Relaxed structures from a DFT study of interstitial C at the metastable form of the coincidence interface of IrAl(110) with O-terminated α-quartz SiO2(0001)

They can include metastable forms and reference structures, such as a clean host or a free molecule. Learned potentials proposed many of the starting structures, and made any amorphous part.

A periodic cell (Al64CIr64), relaxed in r2SCAN:
129
Lattice="11.9744 0 0 0 11.9744 0 0 0 11.9744" pbc="T T T"
C 1.499 0.009 0.003
Ir 3.375 0.006 0.004
Ir 6.087 0.006 0.004
Ir 8.885 0.005 0.003
Ir 11.596 0.001 0.002
Ir 3.036 2.971 0.003
Ir 6.01 3.025 0.003
Ir 8.962 3.025 0.003
Ir 11.938 2.972 0.003
Ir 0.008 5.995 0.003
Ir 2.99 5.992 0.003
Ir 5.984 5.992 0.003
Ir 8.987 5.993 0.003
Ir 3.034 9.014 0.004
Ir 6.01 8.96 0.003
Ir 8.961 8.96 0.003
Ir 11.936 9.014 0.003
Al 1.498 1.494 1.489
Al 4.574 1.53 1.528
Al 7.486 1.508 1.505
Al 10.399 1.529 1.526
Al 1.498 4.475 1.473
Al 4.487 4.497 1.498
Al 7.486 4.51 1.506
Al 10.485 4.498 1.497
Al 1.499 7.511 1.473
Al 4.487 7.487 1.497
Al 7.486 7.475 1.506
Al 10.485 7.488 1.498
Al 1.499 10.492 1.49
Al 4.574 10.455 1.526
Al 7.486 10.477 1.505
Al 10.398 10.455 1.528
Ir 3.036 0.005 2.97
Ir 6.01 0.005 3.022
Ir 8.962 0.005 3.022
Ir 11.936 0.005 2.97
Ir 0.001 2.993 2.991
Ir 2.996 2.993 2.991
Ir 5.998 3.012 3.011
Ir 8.975 3.012 3.01
Ir 0.009 5.992 2.99
Ir 2.988 5.993 2.99
Ir 5.984 5.993 3.001
Ir 8.988 5.993 3.001
Ir 0.001 8.992 2.991
Ir 2.996 8.992 2.991
Ir 5.997 8.973 3.01
Ir 8.974 8.973 3.011
Al 1.499 1.476 4.471
Al 4.488 1.501 4.495
Al 7.486 1.509 4.508
Al 10.484 1.5 4.495
Al 1.499 4.489 4.487
Al 4.479 4.496 4.493
Al 7.486 4.507 4.504
Al 10.493 4.496 4.493
Al 1.499 7.496 4.487
Al 4.479 7.489 4.493
Al 7.486 7.478 4.504
Al 10.493 7.489 4.493
Al 1.499 10.51 4.471
Al 4.488 10.484 4.495
Al 7.486 10.476 4.508
Al 10.484 10.485 4.495
Ir 0.008 0.005 5.991
Ir 2.989 0.005 5.99
Ir 5.983 0.005 5.99
Ir 8.988 0.005 5.991
Ir 0.009 2.992 5.99
Ir 2.988 2.992 5.991
Ir 5.984 3.004 5.991
Ir 8.988 3.004 5.99
Ir 0.009 5.993 5.99
Ir 2.988 5.992 5.99
Ir 5.98 5.992 5.99
Ir 8.992 5.993 5.99
Ir 0.009 8.994 5.99
Ir 2.988 8.994 5.991
Ir 5.984 8.981 5.991
Ir 8.988 8.981 5.99
Al 1.499 1.476 7.51
Al 4.487 1.501 7.486
Al 7.486 1.509 7.473
Al 10.484 1.501 7.486
Al 1.499 4.489 7.494
Al 4.479 4.496 7.488
Al 7.486 4.507 7.477
Al 10.493 4.496 7.488
Al 1.499 7.496 7.494
Al 4.478 7.489 7.488
Al 7.486 7.478 7.477
Al 10.493 7.489 7.488
Al 1.499 10.51 7.51
Al 4.488 10.485 7.486
Al 7.486 10.476 7.473
Al 10.484 10.484 7.486
Ir 3.036 0.005 9.011
Ir 6.01 0.005 8.959
Ir 8.962 0.005 8.959
Ir 11.936 0.005 9.011
Ir 0.001 2.993 8.989
Ir 2.996 2.993 8.99
Ir 5.998 3.012 8.97
Ir 8.975 3.012 8.971
Ir 0.009 5.993 8.991
Ir 2.988 5.993 8.991
Ir 5.984 5.992 8.98
Ir 8.988 5.992 8.98
Ir 0.001 8.992 8.99
Ir 2.996 8.993 8.99
Ir 5.997 8.973 8.97
Ir 8.974 8.972 8.97
Al 1.498 1.494 10.49
Al 4.573 1.53 10.454
Al 7.486 1.508 10.476
Al 10.399 1.529 10.455
Al 1.499 4.475 10.508
Al 4.487 4.497 10.483
Al 7.486 4.51 10.475
Al 10.485 4.498 10.484
Al 1.499 7.511 10.508
Al 4.487 7.487 10.484
Al 7.486 7.475 10.475
Al 10.484 7.488 10.483
Al 1.499 10.493 10.492
Al 4.573 10.456 10.455
Al 7.485 10.477 10.476
Al 10.397 10.454 10.453

A periodic cell (Al64CIr64), relaxed in r2SCAN:
129
Lattice="11.9744 0 0 0 11.9744 0 0 0 11.9744" pbc="T T T"
Ir 0.011 3.005 0.028
Ir 3.001 3.001 0.028
Ir 5.981 3.001 0.028
Ir 8.971 3.005 0.028
Ir 0 5.995 0.028
Ir 2.996 5.998 0.028
Ir 5.986 5.998 0.028
Ir 8.982 5.995 0.028
Ir 0 8.977 0.029
Ir 2.995 8.975 0.028
Ir 5.986 8.975 0.028
Ir 8.982 8.977 0.028
Ir 0.01 11.968 0.028
Ir 3.001 11.971 0.028
Ir 5.981 11.971 0.028
Ir 8.971 11.968 0.028
Al 1.511 1.499 1.513
Al 4.491 1.499 1.521
Al 7.471 1.499 1.512
Al 10.478 1.499 1.476
Al 1.509 4.51 1.516
Al 4.491 4.505 1.522
Al 7.473 4.51 1.516
Al 10.478 4.5 1.521
Al 1.492 7.486 1.532
Al 4.491 7.486 1.531
Al 7.49 7.486 1.532
Al 10.478 7.486 1.534
Al 1.508 10.463 1.516
Al 4.491 10.467 1.522
Al 7.473 10.462 1.516
Al 10.478 10.472 1.521
Ir 0.029 3.016 2.99
Ir 3.006 3.003 3.009
Ir 5.976 3.003 3.009
Ir 8.953 3.015 2.989
Ir 0 5.989 3.026
Ir 2.994 5.993 3.024
Ir 5.988 5.993 3.024
Ir 8.982 5.989 3.026
Ir 0 8.983 3.026
Ir 2.994 8.979 3.024
Ir 5.988 8.979 3.024
Ir 8.982 8.983 3.026
Ir 0.028 11.957 2.99
Ir 3.006 11.969 3.009
Ir 5.976 11.969 3.009
Ir 8.953 11.957 2.99
Al 10.478 1.5 4.176
Al 1.549 1.499 4.483
Al 4.491 1.499 4.515
Al 7.432 1.499 4.483
Al 1.507 4.489 4.522
Al 4.491 4.499 4.517
Al 7.475 4.489 4.523
Al 10.478 4.465 4.528
Al 1.492 7.486 4.523
Al 4.491 7.486 4.52
Al 7.49 7.486 4.523
Al 10.478 7.486 4.53
Al 1.507 10.483 4.522
Al 4.491 10.473 4.517
Al 7.475 10.483 4.522
Al 10.478 10.507 4.529
Ir 0.119 0.035 6.016
Ir 8.862 0.035 6.016
C 10.478 1.499 6.015
Ir 0.12 2.963 6.015
Ir 3.029 3.005 6.015
Ir 5.952 3.005 6.016
Ir 8.863 2.963 6.015
Ir 0.001 5.977 6.016
Ir 2.998 5.996 6.015
Ir 5.986 5.996 6.015
Ir 8.981 5.978 6.015
Ir 0.001 8.994 6.016
Ir 2.996 8.977 6.016
Ir 5.984 8.977 6.015
Ir 8.981 8.995 6.015
Ir 3.03 11.967 6.015
Ir 5.953 11.967 6.015
Al 1.55 1.499 7.548
Al 4.491 1.499 7.516
Al 7.433 1.499 7.548
Al 1.507 4.489 7.509
Al 4.491 4.499 7.514
Al 7.475 4.489 7.508
Al 10.478 4.465 7.502
Al 1.492 7.486 7.508
Al 4.491 7.486 7.511
Al 7.49 7.486 7.508
Al 10.478 7.486 7.501
Al 1.507 10.483 7.509
Al 4.491 10.473 7.514
Al 7.475 10.483 7.509
Al 10.478 10.508 7.503
Al 10.478 1.499 7.855
Ir 0.029 3.016 9.041
Ir 3.005 3.003 9.022
Ir 5.976 3.004 9.022
Ir 8.953 3.016 9.041
Ir 0 5.989 9.005
Ir 2.994 5.993 9.007
Ir 5.988 5.993 9.007
Ir 8.982 5.989 9.005
Ir 0 8.983 9.005
Ir 2.994 8.979 9.007
Ir 5.988 8.979 9.007
Ir 8.982 8.983 9.005
Ir 0.029 11.957 9.041
Ir 3.006 11.969 9.022
Ir 5.976 11.969 9.022
Ir 8.953 11.957 9.041
Al 1.511 1.499 10.518
Al 4.491 1.499 10.51
Al 7.471 1.499 10.518
Al 1.509 4.51 10.515
Al 4.491 4.505 10.509
Al 7.473 4.51 10.515
Al 10.478 4.5 10.51
Al 1.492 7.486 10.499
Al 4.491 7.486 10.5
Al 7.49 7.486 10.499
Al 10.478 7.486 10.497
Al 1.508 10.463 10.515
Al 4.491 10.467 10.509
Al 7.473 10.462 10.515
Al 10.478 10.472 10.51
Al 10.478 1.499 10.555

A periodic cell (Al63CIr63O72Si30), relaxed in r2SCAN with the first 38 atoms held:
229
Lattice="0 8.4671 0 -14.9678 0 0 -0.5957 -0.9874 24.3808" pbc="T T T"
Al -13.239 5.797 0.033
Ir -11.657 3.868 0.146
Al -4.309 5.951 0.081
Ir -5.744 3.912 0.221
Ir -14.895 3.961 0.208
Ir -8.651 4.042 0.193
Ir -2.749 4.044 0.239
Ir -8.664 8.09 0.151
Ir -14.698 8.233 0.214
Ir -11.919 8.235 0.2
Ir -2.847 8.153 0.22
Ir -5.692 8.268 0.215
Si -12.256 1.557 21.5
Si -9.775 5.786 21.554
Si -14.774 5.717 21.72
Si -7.332 1.705 21.752
Si -2.222 1.683 21.795
Si -4.748 5.97 21.777
O -13.635 0.93 21.986
O -1.036 4.882 22.315
O -11.019 5.281 22.415
O -5.954 1.797 22.627
O -8.52 5.962 22.594
O -3.39 6.124 22.657
O -8.517 1.455 22.835
O -11.308 1.643 22.833
O -3.344 1.231 22.923
O -0.981 1.627 22.895
O -5.862 5.511 22.922
O -13.757 5.891 22.994
Al -14.227 0.885 23.607
Al -2.142 5.131 23.638
Al -4.931 0.855 23.801
Al -7.631 5.021 23.814
Al -10.921 5.033 24.148
Al -10.831 0.613 24.221
Al -1.972 0.691 24.34
Al -7.91 0.736 24.374
Al -13.241 3.761 2.091
Al -10.242 3.788 2.134
Al -10.27 8.011 2.075
Al -1.271 8.017 2.149
Ir -14.771 1.709 2.204
Ir -11.747 1.668 2.184
Ir -8.779 1.659 2.151
Ir -5.778 1.685 2.214
Ir -2.785 1.676 2.195
Al -7.263 3.798 2.174
Al -4.268 3.778 2.195
Al -1.3 3.811 2.23
Ir -14.747 5.903 2.191
Ir -11.766 5.897 2.158
Ir -8.782 5.914 2.18
Ir -5.783 5.912 2.197
Ir -2.769 5.935 2.242
Al -13.28 8.037 2.216
Al -7.262 8.006 2.168
Al -4.277 8.039 2.226
Al -13.259 1.684 4.249
Al -10.283 1.673 4.227
Al -7.273 1.676 4.245
Al -13.271 5.909 4.242
Al -10.266 5.911 4.23
Al -7.289 5.914 4.245
Al -4.276 1.681 4.274
Al -1.29 1.685 4.258
Ir -14.747 3.791 4.311
Ir -11.769 3.796 4.276
Ir -8.776 3.776 4.271
Ir -5.776 3.796 4.303
Ir -2.787 3.798 4.319
Al -4.278 5.92 4.261
Al -1.271 5.921 4.283
Ir -14.765 8.035 4.313
Ir -11.766 8.008 4.281
Ir -8.782 8.031 4.275
Ir -5.781 8.021 4.306
Ir -2.769 8.031 4.327
Ir -8.783 1.672 6.345
Ir -8.776 5.893 6.339
Ir -14.76 1.672 6.389
Ir -11.767 1.662 6.35
Ir -5.775 1.671 6.372
Ir -2.781 1.684 6.386
Al -13.262 3.79 6.431
Al -10.276 3.783 6.397
Al -7.267 3.786 6.39
Al -4.29 3.791 6.436
Al -1.272 3.791 6.423
Ir -14.757 5.91 6.399
Ir -11.777 5.899 6.366
Ir -5.773 5.906 6.37
Ir -2.778 5.904 6.389
Al -13.269 8.022 6.433
Al -10.288 8.02 6.389
Al -7.283 8.026 6.405
Al -4.259 8.032 6.423
Al -1.287 8.035 6.475
Al -10.262 5.909 8.442
Ir -8.803 8.029 8.42
Al -13.238 1.697 8.478
Al -10.292 1.655 8.483
Al -7.285 1.665 8.463
Al -4.274 1.677 8.538
Ir -14.786 3.784 8.497
Ir -11.728 3.773 8.462
Ir -8.732 3.794 8.469
Ir -5.818 3.8 8.512
Ir -2.782 3.793 8.479
Al -7.282 5.932 8.467
Al -4.271 5.925 8.504
Al -1.292 5.942 8.542
Ir -14.73 8.047 8.522
Ir -11.781 8.02 8.489
Ir -5.771 8.036 8.451
Ir -2.804 8.046 8.5
Al -1.328 1.656 8.561
Al -13.304 5.886 8.556
Ir -8.85 1.57 10.49
Ir -5.785 1.653 10.516
Ir -11.728 5.762 10.48
Ir -8.768 6.03 10.479
Ir -5.819 5.953 10.482
Al -7.283 -0.389 10.634
Ir -14.658 1.718 10.554
Ir -11.784 1.883 10.638
Ir -14.854 5.985 10.615
Ir -2.801 6.046 10.573
Ir -2.881 1.596 10.683
Al -10.071 3.849 10.69
Al -4.249 3.886 10.663
Ir -7.329 3.759 10.893
Ir -1.294 3.803 10.895
Ir -13.173 7.944 10.975
Al -13.46 3.866 11.205
Al -10.39 7.863 11.171
Al -1.286 -0.36 11.328
Al -4.424 7.858 11.33
C -13.21 1.119 11.787
Al -7.249 5.768 12.518
Al -9.941 1.61 12.624
Al -4.59 1.63 12.638
Al -12.801 6.026 12.659
Al -1.968 5.254 12.804
Al -1.165 2.254 12.874
O -10.391 -0.083 13.027
O -13.203 4.271 13.03
O -1.114 0.308 13.099
O -7.552 4.129 13.121
O -4.83 -0.102 13.15
O -2.313 3.746 13.754
O -6.904 6.821 13.82
O -9.534 2.545 13.98
O -2.011 6.509 14
O -14.877 2.505 14.065
O -4.572 2.523 14.083
O -12.102 6.635 14.095
Si -5.885 -0.554 14.365
Si -13.828 3.631 14.446
Si -8.469 3.67 14.394
Si -11.132 7.854 14.426
Si -1.351 -0.584 14.486
Si -3.557 3.517 14.802
O -6.71 0.74 14.876
O -9.257 4.972 14.94
O -11.945 0.643 15.015
O -14.543 4.92 15.109
O -4.325 4.886 15.159
O -2.261 0.438 15.358
O -12.656 3.101 15.438
O -15.047 7.47 15.435
O -9.966 7.432 15.463
O -7.459 3.168 15.553
O -5.008 7.378 15.609
Si -6.967 1.744 16.122
O -2.873 2.91 16.128
Si -9.494 6.035 16.13
Si -12.111 1.758 16.172
Si -14.597 6.101 16.206
Si -4.539 6.007 16.302
Si -2.252 1.492 16.585
O -10.676 1.995 16.878
O -13.155 6.312 16.887
O -8.121 6.275 16.943
O -5.602 1.954 16.963
O -8.129 1.167 17.086
O -0.769 1.744 17.129
O -10.641 5.493 17.131
O -3.155 6.281 17.064
O -13.162 1.246 17.296
O -5.63 5.527 17.389
O -0.665 5.632 17.367
O -3.23 0.951 17.747
Si -9.529 1.4 17.857
Si -12.038 5.729 17.901
Si -7.093 5.696 18.039
Si -14.524 1.432 18.141
Si -2.072 5.783 18.138
Si -4.695 1.458 18.2
O -9.949 -0.037 18.465
O -12.491 4.31 18.527
O -7.559 4.249 18.57
O -5.405 0.194 18.878
O -2.562 4.411 18.854
O -14.884 0.088 18.969
O -9.342 2.431 19.089
O -11.873 6.791 19.102
O -14.396 2.655 19.185
O -4.527 2.665 19.264
O -7.046 6.688 19.323
O -1.95 6.894 19.294
Si -10.855 -0.575 19.693
Si -8.489 3.628 19.733
Si -13.346 3.739 19.774
Si -3.558 3.756 19.943
Si -6.255 -0.558 20.003
Si -0.97 -0.529 20.025
O -11.642 0.672 20.308
O -9.45 4.75 20.35
O -14.148 4.957 20.451
O -4.519 4.86 20.637
O -7.268 0.462 20.719
O -1.939 0.607 20.655
O -12.412 3.047 20.884
O -7.543 3.072 20.929
O -9.974 7.234 20.863
O -2.669 3.048 21.103
O -5.212 7.358 21.124
O -15.186 7.195 21.23

A periodic cell (Al63CIr63O72Si30), relaxed in r2SCAN with the first 38 atoms held:
229
Lattice="0 8.4671 0 -14.9678 0 0 -0.5957 -0.9874 24.3808" pbc="T T T"
Al -13.239 5.797 0.033
Ir -11.657 3.868 0.146
Al -4.309 5.951 0.081
Ir -5.744 3.912 0.221
Ir -14.895 3.961 0.208
Ir -8.651 4.042 0.193
Ir -2.749 4.044 0.239
Ir -8.664 8.09 0.151
Ir -14.698 8.233 0.214
Ir -11.919 8.235 0.2
Ir -2.847 8.153 0.22
Ir -5.692 8.268 0.215
Si -12.256 1.557 21.5
Si -9.775 5.786 21.554
Si -14.774 5.717 21.72
Si -7.332 1.705 21.752
Si -2.222 1.683 21.795
Si -4.748 5.97 21.777
O -13.635 0.93 21.986
O -1.036 4.882 22.315
O -11.019 5.281 22.415
O -5.954 1.797 22.627
O -8.52 5.962 22.594
O -3.39 6.124 22.657
O -8.517 1.455 22.835
O -11.308 1.643 22.833
O -3.344 1.231 22.923
O -0.981 1.627 22.895
O -5.862 5.511 22.922
O -13.757 5.891 22.994
Al -14.227 0.885 23.607
Al -2.142 5.131 23.638
Al -4.931 0.855 23.801
Al -7.631 5.021 23.814
Al -10.921 5.033 24.148
Al -10.831 0.613 24.221
Al -1.972 0.691 24.34
Al -7.91 0.736 24.374
Ir -8.773 1.665 2.146
Al -13.24 3.765 2.09
Al -10.24 3.794 2.128
Al -10.268 8.017 2.073
Ir -14.768 1.713 2.208
Ir -11.745 1.673 2.18
Ir -5.768 1.69 2.21
Ir -2.777 1.681 2.198
Al -7.257 3.804 2.169
Al -4.262 3.783 2.192
Al -1.295 3.816 2.23
Ir -14.745 5.909 2.194
Ir -11.765 5.906 2.152
Ir -8.776 5.921 2.172
Ir -5.775 5.918 2.194
Ir -2.762 5.94 2.242
Al -13.28 8.044 2.217
Al -7.255 8.013 2.165
Al -4.269 8.045 2.226
Al -1.267 8.023 2.152
Al -10.277 1.681 4.217
Al -7.263 1.684 4.236
Al -13.268 5.92 4.242
Al -10.258 5.923 4.215
Al -7.278 5.925 4.236
Al -13.255 1.691 4.253
Al -4.262 1.687 4.277
Al -1.282 1.691 4.269
Ir -14.743 3.798 4.316
Ir -11.762 3.806 4.262
Ir -8.766 3.786 4.257
Ir -5.764 3.805 4.293
Ir -2.78 3.807 4.32
Al -4.267 5.931 4.262
Al -1.263 5.932 4.288
Ir -14.76 8.046 4.324
Ir -11.761 8.02 4.277
Ir -8.773 8.041 4.265
Ir -5.769 8.031 4.302
Ir -2.759 8.039 4.334
Ir -11.752 1.679 6.339
Ir -8.77 1.686 6.33
Ir -11.758 5.913 6.341
Ir -8.765 5.907 6.322
Ir -14.757 1.682 6.415
Ir -5.763 1.683 6.362
Ir -2.769 1.687 6.405
Al -13.241 3.802 6.412
Al -10.26 3.796 6.373
Al -7.256 3.8 6.364
Al -4.284 3.802 6.427
Al -1.284 3.803 6.417
Ir -14.754 5.927 6.405
Ir -5.763 5.917 6.362
Ir -2.77 5.923 6.396
Al -13.261 8.037 6.446
Al -10.274 8.035 6.375
Al -7.269 8.038 6.394
Al -4.246 8.044 6.434
Al -1.282 8.048 6.502
Al -7.275 1.678 8.444
Ir -11.694 3.792 8.428
Ir -8.709 3.816 8.437
Al -10.242 5.929 8.428
Ir -8.78 8.045 8.404
Ir -5.766 8.049 8.445
Al -13.183 1.701 8.473
Al -10.254 1.682 8.48
Al -4.277 1.691 8.539
Ir -14.742 3.829 8.455
Ir -5.82 3.816 8.493
Ir -2.799 3.812 8.457
Al -13.216 5.919 8.508
Al -4.267 5.943 8.508
Al -7.275 5.951 8.458
Ir -11.746 8.035 8.474
Ir -2.8 8.058 8.546
Al -1.299 1.682 8.623
Al -1.29 5.958 8.575
Ir -14.731 8.044 8.588
Ir -8.792 1.578 10.491
Ir -5.812 1.641 10.51
Ir -14.553 1.803 10.522
Ir -11.686 5.811 10.485
Ir -5.826 5.986 10.477
Ir -8.761 6.054 10.478
Al -7.28 -0.39 10.642
Ir -11.645 1.673 10.579
Al -10.049 3.849 10.61
Ir -14.651 5.814 10.581
Ir -2.812 6.021 10.608
Ir -2.953 1.61 10.709
C -14.625 3.809 10.676
Al -4.388 3.88 10.65
Ir -13.207 -0.426 10.903
Ir -7.331 3.768 10.868
Ir -1.504 3.754 10.997
Al -1.057 -0.33 11.262
Al -10.427 7.859 11.266
Al -4.402 7.866 11.34
Al -12.676 3.687 11.454
Al -7.244 5.764 12.518
Al -10.075 1.652 12.595
Al -12.844 6.119 12.626
Al -4.643 1.639 12.651
Al -2.101 5.256 12.889
Al -1.195 2.25 12.958
O -10.336 -0.071 13.089
O -1.087 0.318 13.09
O -7.569 4.133 13.118
O -13.012 4.307 13.137
O -4.849 -0.096 13.159
O -6.901 6.805 13.832
O -9.601 2.599 13.928
O -2.331 3.738 13.863
O -14.804 2.55 14.004
O -2.061 6.545 14.038
O -4.611 2.527 14.104
O -12.187 6.755 14.075
Si -5.9 -0.554 14.372
Si -8.511 3.684 14.374
Si -11.155 -0.562 14.451
Si -1.366 -0.555 14.485
Si -13.787 3.677 14.471
O -6.738 0.734 14.877
Si -3.614 3.507 14.862
O -9.274 4.999 14.932
O -11.936 0.73 15.012
O -14.565 4.966 15.063
O -4.368 4.894 15.175
O -2.261 0.518 15.319
O -12.696 3.151 15.546
O -7.519 3.152 15.54
O -10.041 7.434 15.521
O -15.081 7.497 15.456
O -5.016 7.396 15.621
Si -7.002 1.742 16.118
Si -9.527 6.033 16.143
Si -12.125 1.788 16.217
O -2.952 2.916 16.206
Si -14.617 6.116 16.198
Si -4.564 6.022 16.318
Si -2.284 1.501 16.607
O -10.693 2.015 16.927
O -13.172 6.305 16.881
O -5.635 1.959 16.961
O -8.154 6.279 16.956
O -8.151 1.159 17.092
O -0.799 1.753 17.148
O -10.661 5.458 17.139
O -3.174 6.28 17.074
O -13.183 1.23 17.312
O -0.684 5.622 17.35
O -5.656 5.546 17.402
O -3.265 0.906 17.738
Si -9.539 1.394 17.88
Si -12.06 5.717 17.901
Si -7.122 5.698 18.048
Si -2.083 5.776 18.137
Si -14.545 1.429 18.152
Si -4.723 1.449 18.192
O -9.963 -0.048 18.468
O -12.517 4.3 18.524
O -7.577 4.242 18.564
O -5.443 0.192 18.87
O -2.568 4.404 18.854
O -14.902 0.078 18.967
O -9.337 2.409 19.122
O -11.889 6.782 19.1
O -14.415 2.647 19.201
O -4.527 2.655 19.252
O -7.074 6.681 19.339
O -1.955 6.882 19.296
Si -10.872 -0.585 19.693
Si -8.49 3.623 19.742
Si -13.359 3.733 19.779
Si -3.566 3.749 19.941
Si -6.273 -0.565 20.007
Si -0.982 -0.537 20.029
O -11.653 0.667 20.306
O -9.451 4.746 20.353
O -14.153 4.957 20.45
O -4.523 4.855 20.638
O -7.279 0.456 20.727
O -1.949 0.602 20.657
O -12.415 3.046 20.883
O -7.531 3.076 20.931
O -9.984 7.23 20.862
O -2.673 3.044 21.099
O -5.214 7.354 21.114
O -15.189 7.195 21.232

A periodic cell (Al63CIr63O72Si30), relaxed in r2SCAN with the first 38 atoms held:
229
Lattice="0 8.4671 0 -14.9678 0 0 -0.5957 -0.9874 24.3808" pbc="T T T"
Al -13.239 5.797 0.033
Ir -11.657 3.868 0.146
Al -4.309 5.951 0.081
Ir -5.744 3.912 0.221
Ir -14.895 3.961 0.208
Ir -8.651 4.042 0.193
Ir -2.749 4.044 0.239
Ir -8.664 8.09 0.151
Ir -14.698 8.233 0.214
Ir -11.919 8.235 0.2
Ir -2.847 8.153 0.22
Ir -5.692 8.268 0.215
Si -12.256 1.557 21.5
Si -9.775 5.786 21.554
Si -14.774 5.717 21.72
Si -7.332 1.705 21.752
Si -2.222 1.683 21.795
Si -4.748 5.97 21.777
O -13.635 0.93 21.986
O -1.036 4.882 22.315
O -11.019 5.281 22.415
O -5.954 1.797 22.627
O -8.52 5.962 22.594
O -3.39 6.124 22.657
O -8.517 1.455 22.835
O -11.308 1.643 22.833
O -3.344 1.231 22.923
O -0.981 1.627 22.895
O -5.862 5.511 22.922
O -13.757 5.891 22.994
Al -14.227 0.885 23.607
Al -2.142 5.131 23.638
Al -4.931 0.855 23.801
Al -7.631 5.021 23.814
Al -10.921 5.033 24.148
Al -10.831 0.613 24.221
Al -1.972 0.691 24.34
Al -7.91 0.736 24.374
Ir -8.776 1.662 2.146
Al -13.244 3.761 2.089
Al -10.242 3.789 2.129
Ir -11.768 5.901 2.149
Al -10.27 8.013 2.07
Al -1.273 8.017 2.148
Ir -14.776 1.711 2.202
Ir -11.748 1.67 2.176
Ir -5.773 1.686 2.216
Ir -2.785 1.677 2.203
Al -7.258 3.8 2.173
Al -4.267 3.778 2.199
Al -1.304 3.811 2.233
Ir -14.752 5.904 2.188
Ir -8.779 5.916 2.174
Ir -5.778 5.913 2.198
Al -13.283 8.04 2.211
Al -7.257 8.007 2.163
Al -4.275 8.04 2.226
Ir -2.771 5.932 2.251
Al -13.26 1.688 4.24
Al -10.283 1.677 4.215
Al -7.273 1.68 4.24
Al -13.276 5.911 4.231
Al -10.267 5.914 4.215
Al -7.285 5.916 4.237
Al -4.271 1.684 4.285
Al -1.291 1.687 4.266
Ir -14.753 3.792 4.311
Ir -11.77 3.8 4.259
Ir -8.774 3.779 4.262
Ir -5.771 3.797 4.308
Ir -2.787 3.798 4.341
Al -4.276 5.918 4.271
Al -1.27 5.921 4.289
Ir -14.768 8.041 4.303
Ir -11.767 8.013 4.266
Ir -8.78 8.034 4.264
Ir -5.779 8.023 4.304
Ir -2.769 8.029 4.338
Ir -11.762 1.672 6.332
Ir -8.788 1.68 6.338
Ir -11.774 5.904 6.336
Ir -8.778 5.895 6.321
Ir -14.756 1.672 6.389
Ir -5.781 1.674 6.369
Ir -2.775 1.679 6.42
Al -13.26 3.798 6.408
Al -10.28 3.787 6.378
Al -7.274 3.789 6.38
Al -1.275 3.795 6.448
Ir -14.753 5.921 6.385
Ir -5.778 5.906 6.368
Ir -2.776 5.906 6.417
Al -13.266 8.026 6.421
Al -10.284 8.027 6.36
Al -7.287 8.031 6.395
Al -4.277 8.033 6.416
Al -4.282 3.793 6.462
Al -1.262 8.035 6.469
Ir -11.731 3.791 8.432
Al -10.268 5.917 8.414
Ir -11.756 8.018 8.434
Ir -8.812 8.035 8.399
Ir -5.783 8.035 8.443
Al -13.207 1.699 8.458
Al -10.303 1.672 8.501
Al -7.303 1.667 8.455
Al -4.315 1.69 8.525
Ir -14.752 3.821 8.471
Ir -8.744 3.801 8.459
Ir -5.838 3.808 8.508
Al -13.28 5.905 8.549
Al -7.315 5.941 8.452
Al -4.293 5.926 8.515
Ir -14.711 8.037 8.531
Ir -2.778 8.053 8.489
Al -1.254 1.69 8.6
Ir -2.786 3.793 8.572
Al -1.25 5.928 8.563
Ir -8.844 1.567 10.496
Ir -5.831 1.643 10.53
Ir -14.546 1.744 10.499
Ir -11.705 5.795 10.464
Ir -5.885 5.945 10.476
Ir -8.812 6.023 10.476
Al -7.354 -0.401 10.597
Ir -11.717 1.744 10.606
Ir -14.766 5.861 10.647
Ir -2.797 6.085 10.582
C -2.668 -0.434 10.741
Ir -2.992 1.46 10.683
Al -10.126 3.83 10.657
Al -4.341 3.901 10.677
Ir -13.129 -0.437 10.878
Ir -1.235 3.64 10.889
Ir -7.406 3.741 10.896
Al -10.437 7.88 11.242
Al -13.166 3.767 11.259
Al -4.713 7.84 11.41
Al -0.654 -0.331 11.481
Al -7.27 5.76 12.526
Al -10.095 1.651 12.608
Al -12.877 6.108 12.608
Al -4.702 1.665 12.664
Al -1.848 5.207 12.756
Al -1.035 2.301 12.944
O -10.357 -0.074 13.078
O -7.576 4.123 13.133
O -13.063 4.304 13.058
O -4.879 -0.086 13.19
O -0.989 0.378 13.167
O -2.223 3.737 13.78
O -6.932 6.811 13.841
O -9.598 2.575 13.948
O -1.909 6.529 13.901
O -14.725 2.534 14.09
O -4.545 2.574 14.082
O -12.186 6.726 14.057
Si -11.165 -0.583 14.441
Si -5.93 -0.561 14.405
Si -8.52 3.672 14.389
Si -1.317 -0.576 14.497
Si -13.707 3.691 14.465
Si -3.5 3.537 14.8
O -6.732 0.749 14.895
O -9.289 4.985 14.936
O -11.941 0.708 15.015
O -14.489 4.964 15.087
O -4.246 4.919 15.151
O -2.283 0.417 15.346
O -12.573 3.182 15.506
O -10.041 7.421 15.508
O -15.051 7.487 15.489
O -7.525 3.156 15.56
O -5.033 7.376 15.633
Si -6.988 1.756 16.142
O -2.853 2.9 16.129
Si -9.517 6.03 16.143
Si -12.081 1.797 16.198
Si -14.578 6.107 16.221
Si -4.531 6.007 16.312
Si -2.258 1.468 16.581
O -10.644 1.994 16.906
O -13.145 6.322 16.915
O -8.127 6.273 16.932
O -5.609 1.98 16.958
O -8.111 1.154 17.132
O -0.77 1.695 17.121
O -3.162 6.301 17.093
O -10.633 5.467 17.166
O -13.149 1.28 17.305
O -0.668 5.603 17.349
O -5.638 5.49 17.365
O -3.247 0.943 17.736
Si -9.516 1.387 17.892
Si -12.033 5.718 17.925
Si -7.097 5.687 18.025
Si -14.519 1.432 18.141
Si -2.06 5.783 18.142
Si -4.705 1.469 18.194
O -9.946 -0.053 18.479
O -12.499 4.299 18.532
O -7.57 4.244 18.564
O -5.419 0.209 18.873
O -2.556 4.415 18.859
O -14.852 0.09 18.984
O -9.336 2.414 19.127
O -11.869 6.775 19.131
O -14.423 2.665 19.179
O -4.522 2.673 19.256
O -7.035 6.686 19.304
O -1.916 6.898 19.288
Si -10.856 -0.58 19.708
Si -8.486 3.628 19.742
Si -13.362 3.736 19.775
Si -3.556 3.759 19.944
Si -6.258 -0.557 19.997
Si -0.95 -0.522 20.031
O -11.643 0.673 20.307
O -9.448 4.754 20.348
O -14.156 4.962 20.445
O -4.519 4.862 20.635
O -7.271 0.46 20.719
O -1.93 0.612 20.65
O -12.427 3.045 20.884
O -7.532 3.079 20.935
O -9.97 7.241 20.879
O -2.672 3.047 21.104
O -5.213 7.355 21.114
O -15.182 7.201 21.243
